Relaxed structures: Fm-3m Pt(100) on Pnma Bi2S3(100)

12 cells of Pt(100) on 2 of Bi2S3(100), with [011] along [010]; the film is strained by −0.3% and −4.5% in the plane and +3.4% along its normal. The learned potential PET-MAD placed the film on the substrate, for up to three pairs of terminations. DFT then relaxed up to 6 Å on each side of the interface, with the rest of the substrate held and the rest of the film rigid, and the same atoms of each slab alone.

The interface (Bi32Pt72S48), relaxed in r2SCAN+rVV10:
152
Lattice="7.9724 0 0 0 11.1017 0 0 0 48" pbc="T T F"
S 0.989 2.112 6.918
S 4.975 2.112 6.918
Bi 2.981 0.486 7.676
Bi 6.967 0.486 7.676
S 2.98 5.05 7.876
S 6.966 5.05 7.876
S 0.99 9.658 8.896
S 4.976 9.658 8.896
Bi 0.987 3.841 9.09
Bi 4.973 3.841 9.09
Bi 2.984 7.551 9.664
Bi 6.97 7.551 9.664
S 2.982 1.465 10.02
S 6.968 1.465 10.02
S 0.989 6.193 10.845
S 4.975 6.193 10.845
Bi 0.99 10.809 11.251
Bi 4.976 10.809 11.251
S 2.984 9.006 11.895
S 6.97 9.006 11.895
S 0.997 3.408 12.709
S 4.983 3.408 12.709
Bi 2.99 5.189 13.323
Bi 6.976 5.189 13.323
S 2.99 0.631 13.759
S 6.976 0.631 13.759
S 0.997 6.979 14.591
S 4.983 6.979 14.591
Bi 0.997 1.936 14.982
Bi 4.983 1.936 14.982
Bi 2.99 9.166 15.313
Bi 6.976 9.166 15.313
S 2.99 4.123 15.705
S 6.976 4.123 15.705
S 0.997 10.471 16.536
S 4.983 10.471 16.536
Bi 0.997 5.913 16.973
Bi 4.983 5.913 16.973
S 2.99 7.694 17.586
S 6.976 7.694 17.586
S 0.997 2.143 18.399
S 4.983 2.143 18.399
Bi 2.99 0.362 19.012
Bi 6.976 0.362 19.012
S 2.99 4.92 19.449
S 6.976 4.92 19.449
S 0.997 9.674 20.281
S 4.983 9.674 20.281
Bi 0.997 3.615 20.672
Bi 4.983 3.615 20.672
Bi 2.99 7.487 21.003
Bi 6.976 7.487 21.003
S 2.99 1.428 21.394
S 6.976 1.428 21.394
S 0.997 6.182 22.226
S 4.983 6.182 22.226
Bi 0.997 10.739 22.663
Bi 4.983 10.739 22.663
S 2.99 8.958 23.276
S 6.976 8.958 23.276
S 4.567 3.575 23.953
S 0.712 3.468 24.108
Bi 2.518 5.292 24.775
Bi 6.575 5.406 24.841
S 6.581 0.58 25.229
S 2.545 0.388 25.386
Bi 4.533 2.128 26.076
S 4.895 7.163 26.1
S 0.635 6.895 26.176
Bi 6.867 8.809 26.195
Bi 0.671 1.995 26.302
S 6.506 3.939 27.004
S 2.571 4.062 27.101
Bi 3.871 10.535 28.49
Bi 0.236 5.378 28.875
Bi 4.663 5.354 28.881
S 1.198 0.237 29.016
S 6.227 8.768 28.96
S 5.017 1.739 29.133
S 2.398 8.232 29.677
Pt 6.399 6.993 30.426
Pt 1.081 1.618 30.797
Pt 1.007 9.821 30.806
Pt 6.446 1.584 30.881
Pt 6.361 9.981 30.867
Pt 3.681 1.532 31.004
Pt 6.426 4.279 30.955
Pt 3.779 6.947 31.032
Pt 1.042 6.969 31.04
Pt 1.134 4.215 31.09
Pt 3.73 4.201 31.115
Pt 3.708 9.792 31.068
Pt 7.74 0.077 32.919
Pt 7.713 8.469 32.938
Pt 5.067 0.044 33
Pt 7.73 2.816 32.99
Pt 5.099 5.688 33.001
Pt 7.714 5.713 32.999
Pt 5.103 8.39 33.023
Pt 2.396 0.096 33.058
Pt 2.418 2.797 33.09
Pt 5.094 2.862 33.074
Pt 2.419 5.62 33.135
Pt 2.403 8.422 33.105
Pt 6.409 1.44 35.032
Pt 6.416 7.028 35.048
Pt 6.414 9.788 35.048
Pt 1.073 1.443 35.083
Pt 3.76 1.438 35.1
Pt 1.079 4.217 35.076
Pt 3.763 4.228 35.1
Pt 6.42 4.252 35.052
Pt 1.079 7.029 35.086
Pt 3.76 7.013 35.096
Pt 1.078 9.801 35.077
Pt 3.755 9.784 35.099
Pt 2.423 0.066 37.11
Pt 5.08 0.066 37.11
Pt 7.738 0.066 37.11
Pt 2.423 2.841 37.11
Pt 5.08 2.841 37.11
Pt 7.738 2.841 37.11
Pt 2.423 5.617 37.11
Pt 5.08 5.617 37.11
Pt 7.738 5.617 37.11
Pt 2.423 8.392 37.11
Pt 5.08 8.392 37.11
Pt 7.738 8.392 37.11
Pt 1.093 1.454 39.137
Pt 3.751 1.454 39.137
Pt 6.408 1.454 39.137
Pt 1.093 4.229 39.137
Pt 3.751 4.229 39.137
Pt 6.408 4.229 39.137
Pt 1.093 7.004 39.137
Pt 3.751 7.004 39.137
Pt 6.408 7.004 39.137
Pt 1.093 9.78 39.137
Pt 3.751 9.78 39.137
Pt 6.408 9.78 39.137
Pt 2.423 0.068 41.117
Pt 5.08 0.068 41.117
Pt 7.738 0.068 41.117
Pt 2.423 2.843 41.117
Pt 5.08 2.843 41.117
Pt 7.738 2.843 41.117
Pt 2.423 5.619 41.117
Pt 5.08 5.619 41.117
Pt 7.738 5.619 41.117
Pt 2.423 8.394 41.117
Pt 5.08 8.394 41.117
Pt 7.738 8.394 41.117

The strained slab of Fm-3m Pt(100) alone (Pt72), relaxed in r2SCAN+rVV10:
72
Lattice="7.9724 0 0 0 11.1017 0 0 0 23.04" pbc="T T F"
Pt 1.096 1.457 6.489
Pt 3.753 1.457 6.489
Pt 6.411 1.456 6.489
Pt 1.096 4.232 6.489
Pt 3.753 4.232 6.489
Pt 6.411 4.232 6.49
Pt 1.096 7.007 6.489
Pt 3.753 7.007 6.489
Pt 6.411 7.008 6.49
Pt 1.096 9.783 6.49
Pt 3.753 9.783 6.489
Pt 6.411 9.783 6.489
Pt 2.425 0.069 8.478
Pt 5.082 0.069 8.478
Pt 7.74 0.068 8.478
Pt 2.425 2.844 8.478
Pt 5.083 2.844 8.478
Pt 7.74 2.844 8.478
Pt 2.425 5.62 8.479
Pt 5.083 5.619 8.478
Pt 7.74 5.619 8.478
Pt 2.425 8.395 8.478
Pt 5.082 8.395 8.478
Pt 7.74 8.395 8.478
Pt 1.096 1.455 10.498
Pt 3.754 1.455 10.497
Pt 6.411 1.455 10.498
Pt 1.096 4.23 10.498
Pt 3.754 4.23 10.498
Pt 6.411 4.23 10.497
Pt 1.096 7.006 10.498
Pt 3.754 7.006 10.498
Pt 6.411 7.006 10.498
Pt 1.096 9.781 10.497
Pt 3.754 9.781 10.497
Pt 6.411 9.781 10.498
Pt 2.425 0.066 12.529
Pt 5.083 0.066 12.529
Pt 7.74 0.066 12.529
Pt 2.425 2.841 12.529
Pt 5.083 2.841 12.529
Pt 7.74 2.841 12.529
Pt 2.425 5.616 12.529
Pt 5.083 5.616 12.529
Pt 7.74 5.616 12.529
Pt 2.425 8.392 12.529
Pt 5.083 8.392 12.529
Pt 7.74 8.392 12.529
Pt 1.095 1.453 14.556
Pt 3.753 1.453 14.556
Pt 6.41 1.453 14.556
Pt 1.095 4.228 14.556
Pt 3.753 4.228 14.556
Pt 6.41 4.228 14.556
Pt 1.095 7.004 14.556
Pt 3.753 7.004 14.556
Pt 6.41 7.004 14.556
Pt 1.095 9.779 14.556
Pt 3.753 9.779 14.556
Pt 6.41 9.779 14.556
Pt 2.425 0.067 16.535
Pt 5.082 0.067 16.535
Pt 7.74 0.067 16.535
Pt 2.425 2.843 16.535
Pt 5.082 2.843 16.535
Pt 7.74 2.843 16.535
Pt 2.425 5.618 16.535
Pt 5.082 5.618 16.535
Pt 7.74 5.618 16.535
Pt 2.425 8.393 16.535
Pt 5.082 8.393 16.535
Pt 7.74 8.393 16.535
